Relaxed crystal structures

NaLaCoWO6 (P21), relaxed in r2SCAN+U:
{"group": "P2_1", "cell": {"a": 5.524, "b": 5.552, "c": 7.9, "beta": 90.35}, "sites": [["Na", "2a", 0.2407, 0, 0.4997], ["La", "2a", 0.2541, 0.9419, 0.9987], ["Co", "2a", 0.2514, 0.4725, 0.2543], ["W", "2a", 0.248, 0.4732, 0.7297], ["O", "2a", 0.0216, 0.7697, 0.2786], ["O", "2a", 0.0544, 0.7511, 0.716], ["O", "2a", 0.1752, 0.4876, 0.992], ["O", "2a", 0.3303, 0.4512, 0.5089], ["O", "2a", 0.4611, 0.2098, 0.7995], ["O", "2a", 0.4834, 0.1851, 0.2019]]}

Sr2CoWO6 (P-1), relaxed in r2SCAN+U:
{"group": "P-1", "cell": {"a": 5.581, "b": 5.59, "c": 8.007, "alpha": 90.09, "beta": 90.36, "gamma": 90.05}, "sites": [["Sr", "2i", 0.0022, 0.497, 0.7507], ["Sr", "2i", 0.4967, 0.9982, 0.2504], ["Co", "1a", 0, 0, 0], ["Co", "1h", 0.5, 0.5, 0.5], ["W", "1b", 0, 0, 0.5], ["W", "1e", 0.5, 0.5, 0], ["O", "2i", 0.0021, 0.9773, 0.2607], ["O", "2i", 0.2016, 0.7228, 0.5125], ["O", "2i", 0.2218, 0.2996, 0.0099], ["O", "2i", 0.2781, 0.2007, 0.4924], ["O", "2i", 0.2986, 0.7774, 0.9881], ["O", "2i", 0.4993, 0.4764, 0.7607]]}

Cu3Co2W2O11 (P-1), relaxed in r2SCAN+U:
{"group": "P-1", "cell": {"a": 4.957, "b": 5.293, "c": 9.269, "alpha": 80.41, "beta": 86.25, "gamma": 72.2}, "sites": [["Cu", "1a", 0, 0, 0], ["Cu", "2i", 0.3561, 0.2671, 0.4521], ["Co", "2i", 0.1001, 0.829, 0.3817], ["W", "2i", 0.2704, 0.3981, 0.1123], ["O", "1g", 0, 0.5, 0.5], ["O", "2i", 0.0949, 0.3253, 0.924], ["O", "2i", 0.1868, 0.1148, 0.2101], ["O", "2i", 0.2654, 0.9487, 0.5444], ["O", "2i", 0.3432, 0.5399, 0.2645], ["O", "2i", 0.3682, 0.7395, 0.9639]]}

MgHgCoWO6 (P1), relaxed in r2SCAN+U:
{"group": "P1", "cell": {"a": 5.046, "b": 5.077, "c": 12.265, "alpha": 89.67, "beta": 79.82, "gamma": 60.4}, "sites": [["Mg", "1a", 0, 0, 0], ["Mg", "1a", 0.2322, 0.3753, 0.1739], ["Hg", "1a", 0.3862, 0.3222, 0.8037], ["Hg", "1a", 0.7088, 0.0644, 0.6116], ["Co", "1a", 0.0887, 0.4243, 0.3973], ["Co", "1a", 0.8645, 0.0574, 0.2215], ["W", "1a", 0.4377, 0.7532, 0.4009], ["W", "1a", 0.6532, 0.6608, 0.0133], ["O", "1a", 0.0155, 0.6453, 0.9326], ["O", "1a", 0.0853, 0.7397, 0.4801], ["O", "1a", 0.1495, 0.0847, 0.3043], ["O", "1a", 0.269, 0.7271, 0.1135], ["O", "1a", 0.3299, 0.1081, 0.48], ["O", "1a", 0.4036, 0.9542, 0.934], ["O", "1a", 0.4447, 0.4218, 0.3065], ["O", "1a", 0.6491, 0.9963, 0.1179], ["O", "1a", 0.7049, 0.4929, 0.484], ["O", "1a", 0.7093, 0.3418, 0.9285], ["O", "1a", 0.8182, 0.7101, 0.3064], ["O", "1a", 0.9011, 0.3557, 0.1137]]}

TlCuCoWO6 (P1), relaxed in r2SCAN+U:
{"group": "P1", "cell": {"a": 5.009, "b": 5.072, "c": 12.459, "alpha": 91.02, "beta": 90.16, "gamma": 118.87}, "sites": [["Tl", "1a", 0, 0, 0], ["Tl", "1a", 0.3239, 0.6492, 0.7954], ["Cu", "1a", 0.3487, 0.679, 0.2088], ["Cu", "1a", 0.9967, 0.9982, 0.3739], ["Co", "1a", 0.3138, 0.6359, 0.4246], ["Co", "1a", 0.9708, 0.9595, 0.5852], ["W", "1a", 0.6386, 0.3014, 0.5887], ["W", "1a", 0.6735, 0.3378, 0.2075], ["O", "1a", 0.0044, 0.3724, 0.1293], ["O", "1a", 0.0149, 0.6513, 0.3048], ["O", "1a", 0.2901, 0.9915, 0.4916], ["O", "1a", 0.3072, 0.2501, 0.6685], ["O", "1a", 0.3842, 0.3806, 0.3026], ["O", "1a", 0.3872, 0.0161, 0.1261], ["O", "1a", 0.645, 0.6235, 0.1249], ["O", "1a", 0.6601, 0.0058, 0.2998], ["O", "1a", 0.6612, 0.63, 0.5028], ["O", "1a", 0.6827, 0.0112, 0.6662], ["O", "1a", 0.9327, 0.6281, 0.6668], ["O", "1a", 0.9447, 0.2526, 0.4947]]}

TlCuCoWO6 (P-1), relaxed in r2SCAN+U:
{"group": "P-1", "cell": {"a": 4.912, "b": 5.03, "c": 12.687, "alpha": 92.31, "beta": 90.72, "gamma": 117.54}, "sites": [["Tl", "2i", 0.1553, 0.3136, 0.3958], ["Cu", "2i", 0.1606, 0.3191, 0.0191], ["Co", "2i", 0.2218, 0.3944, 0.812], ["W", "2i", 0.4578, 0.958, 0.1921], ["O", "2i", 0.0998, 0.6344, 0.0948], ["O", "2i", 0.1183, 0.9053, 0.2682], ["O", "2i", 0.2492, 0.7146, 0.7296], ["O", "2i", 0.2608, 0.1125, 0.9], ["O", "2i", 0.4578, 0.275, 0.1075], ["O", "2i", 0.4966, 0.6676, 0.2701]]}

HgCdCoWO6 (P1), relaxed in r2SCAN+U:
{"group": "P1", "cell": {"a": 5.241, "b": 5.309, "c": 12.127, "alpha": 79.71, "beta": 80.39, "gamma": 61.45}, "sites": [["Hg", "1a", 0, 0, 0], ["Hg", "1a", 0.0465, 0.298, 0.816], ["Cd", "1a", 0.1124, 0.3519, 0.4563], ["Cd", "1a", 0.7232, 0.9797, 0.6501], ["Co", "1a", 0.2702, 0.3586, 0.1965], ["Co", "1a", 0.7897, 0.0498, 0.3912], ["W", "1a", 0.4128, 0.6511, 0.5914], ["W", "1a", 0.5881, 0.6851, 0.2044], ["O", "1a", 0.0903, 0.9337, 0.4861], ["O", "1a", 0.0984, 0.576, 0.6745], ["O", "1a", 0.287, 0.6468, 0.2938], ["O", "1a", 0.3088, 0.9592, 0.667], ["O", "1a", 0.3666, 0.0415, 0.1215], ["O", "1a", 0.5053, 0.3333, 0.4969], ["O", "1a", 0.5712, 0.0275, 0.2947], ["O", "1a", 0.5851, 0.4673, 0.1078], ["O", "1a", 0.6593, 0.3833, 0.6917], ["O", "1a", 0.6974, 0.7283, 0.4959], ["O", "1a", 0.8929, 0.3779, 0.2963], ["O", "1a", 0.9586, 0.6862, 0.1251]]}
